Relaxed surfaces of LaBi2CuBr2O4 (Cccm)

Miller indices refer to the conventional cell with roughly a = 5.6 Å, b = 24.7 Å, c = 5.6 Å. A slab's termination, or an adsorbate's site, needn't be the most stable one. Unless it was free, the lattice is the bulk crystal's, which may come from another functional.

A (010) slab (4 Bi, 4 Br, 2 Cu, 2 La and 8 O atoms), relaxed in r2SCAN:
20
Lattice="5.6138 0 0 0 5.6196 0 0 0 28.0618" pbc="T T F"
Cu 1.403 0 9.136
Br 2.974 1.572 9.181
Br 5.447 4.048 9.181
Bi 5.612 1.406 11.455
Bi 2.808 4.213 11.455
O 1.403 0 12.52
O 4.21 0 12.507
O 1.403 2.81 12.508
O 4.21 2.81 12.52
La 2.807 1.405 14.031
La 0 4.215 14.031
O 1.403 0 15.542
O 4.21 2.81 15.542
O 4.21 0 15.554
O 1.403 2.81 15.555
Bi 0.001 1.403 16.607
Bi 2.805 4.216 16.607
Br 2.64 1.238 18.881
Cu 4.21 2.81 18.926
Br 0.167 4.381 18.881

A (010) slab with CO added as an adsorbate (8 Bi, 8 Br, 1 C, 4 Cu, 4 La and 17 O atoms), relaxed in r2SCAN with the first 22 atoms held:
42
Lattice="5.6138 5.6196 0 -5.6138 5.6196 0 0 0 28.0618" pbc="T T F"
Br -0.167 4.048 7.931
Cu -4.21 5.62 7.886
Cu 1.403 5.62 7.886
Br -2.64 7.191 7.931
Br 2.974 7.191 7.931
Br -0.167 9.668 7.931
Bi -0.001 1.406 10.205
Bi -2.805 4.213 10.205
Bi 2.808 4.213 10.205
Bi -0.001 7.026 10.205
O -1.403 2.81 11.27
O 1.403 2.81 11.258
O -4.21 5.62 11.27
O -1.403 5.62 11.257
O 1.403 5.62 11.27
O 4.21 5.62 11.257
O -1.403 8.429 11.27
O 1.403 8.429 11.258
La 0 4.215 12.781
La -2.807 7.024 12.781
La 2.807 7.024 12.781
La 0 9.834 12.781
O -1.404 2.811 14.283
O 1.413 2.816 14.295
O -4.209 5.619 14.294
O -1.399 5.629 14.302
O 1.401 5.623 14.3
O 4.205 5.611 14.295
O -1.404 8.43 14.31
O 1.395 8.425 14.303
Bi 0.003 1.401 15.35
Bi -2.79 4.198 15.374
Bi 2.797 4.224 15.357
Bi -0.004 7.027 15.352
Br -0.061 4.18 17.416
Br 2.844 7.09 17.421
Br -2.99 6.873 17.7
Cu -1.433 8.459 17.716
Br 0.149 10.019 17.7
Cu -0.907 2.324 18.631
C -0.257 1.654 20.16
O 0.165 1.214 21.115

A (010) slab (8 Bi, 8 Br, 4 Cu, 4 La and 16 O atoms), relaxed in r2SCAN with the first 22 atoms held:
40
Lattice="5.6138 5.6196 0 -5.6138 5.6196 0 0 0 28.0618" pbc="T T F"
Br -0.167 4.048 7.931
Cu -4.21 5.62 7.886
Cu 1.403 5.62 7.886
Br -2.64 7.191 7.931
Br 2.974 7.191 7.931
Br -0.167 9.668 7.931
Bi -0.001 1.406 10.205
Bi -2.805 4.213 10.205
Bi 2.808 4.213 10.205
Bi -0.001 7.026 10.205
O -1.403 2.81 11.27
O 1.403 2.81 11.258
O -4.21 5.62 11.27
O -1.403 5.62 11.257
O 1.403 5.62 11.27
O 4.21 5.62 11.257
O -1.403 8.429 11.27
O 1.403 8.429 11.258
La 0 4.215 12.781
La -2.807 7.024 12.781
La 2.807 7.024 12.781
La 0 9.834 12.781
O -1.404 2.812 14.293
O 1.403 2.808 14.306
O -4.21 5.617 14.293
O -1.403 5.622 14.305
O 1.405 5.617 14.293
O 4.211 5.621 14.306
O -1.404 8.43 14.292
O 1.402 8.427 14.305
Bi 0.002 1.404 15.36
Bi -2.808 4.217 15.356
Bi 2.803 4.22 15.356
Bi -0.002 7.028 15.361
Br 0.162 4.374 17.63
Br -2.976 6.853 17.638
Br 2.634 6.85 17.637
Br 0.166 9.996 17.631
Cu -1.41 2.803 17.682
Cu -1.407 8.426 17.676

A (010) slab (8 Bi, 8 Br, 4 Cu, 4 La and 16 O atoms), relaxed in HSE06+D4 with the first 22 atoms held:
40
Lattice="5.6138 5.6196 0 -5.6138 5.6196 0 0 0 28.0618" pbc="T T F"
Br -0.167 4.048 7.931
Cu -4.21 5.62 7.886
Cu 1.403 5.62 7.886
Br -2.64 7.191 7.931
Br 2.974 7.191 7.931
Br -0.167 9.668 7.931
Bi -0.001 1.406 10.205
Bi -2.805 4.213 10.205
Bi 2.808 4.213 10.205
Bi -0.001 7.026 10.205
O -1.403 2.81 11.27
O 1.403 2.81 11.258
O -4.21 5.62 11.27
O -1.403 5.62 11.257
O 1.403 5.62 11.27
O 4.21 5.62 11.257
O -1.403 8.429 11.27
O 1.403 8.429 11.258
La 0 4.215 12.781
La -2.807 7.024 12.781
La 2.807 7.024 12.781
La 0 9.834 12.781
O -1.403 2.81 14.268
O 1.403 2.81 14.273
O -4.21 5.62 14.266
O -1.403 5.62 14.272
O 1.403 5.62 14.266
O 4.21 5.62 14.272
O -1.403 8.429 14.268
O 1.403 8.429 14.273
Bi 0.005 1.401 15.307
Bi -2.812 4.219 15.307
Bi 2.802 4.219 15.307
Bi 0.005 7.02 15.307
Br 0.168 4.384 17.519
Br -2.975 6.855 17.519
Br 2.639 6.855 17.519
Br 0.168 10.004 17.519
Cu -1.403 2.81 17.71
Cu -1.403 8.429 17.71

A (010) slab with CO added as an adsorbate (8 Bi, 8 Br, 1 C, 4 Cu, 4 La and 17 O atoms), relaxed in HSE06+D4 with the first 22 atoms held:
42
Lattice="5.6138 5.6196 0 -5.6138 5.6196 0 0 0 28.0618" pbc="T T F"
Br -0.167 4.048 7.931
Cu -4.21 5.62 7.886
Cu 1.403 5.62 7.886
Br -2.64 7.191 7.931
Br 2.974 7.191 7.931
Br -0.167 9.668 7.931
Bi -0.001 1.406 10.205
Bi -2.805 4.213 10.205
Bi 2.808 4.213 10.205
Bi -0.001 7.026 10.205
O -1.403 2.81 11.27
O 1.403 2.81 11.258
O -4.21 5.62 11.27
O -1.403 5.62 11.257
O 1.403 5.62 11.27
O 4.21 5.62 11.257
O -1.403 8.429 11.27
O 1.403 8.429 11.258
La 0 4.215 12.781
La -2.807 7.024 12.781
La 2.807 7.024 12.781
La 0 9.834 12.781
O -1.403 2.809 14.288
O 1.394 2.802 14.268
O -4.208 5.617 14.275
O -1.41 5.611 14.274
O 1.402 5.621 14.269
O 4.218 5.629 14.267
O -1.403 8.429 14.255
O 1.412 8.436 14.274
Bi 0.014 1.39 15.31
Bi -2.807 4.214 15.301
Bi 2.803 4.218 15.301
Bi -0.02 7.044 15.33
Br -2.755 7.036 17.319
Br -0.012 9.782 17.321
Br 0.185 4.371 17.591
Br 2.652 6.839 17.59
Cu -1.38 2.787 17.729
Cu -1.913 8.937 18.479
C 2.95 4.059 19.979
O 2.484 4.518 20.894
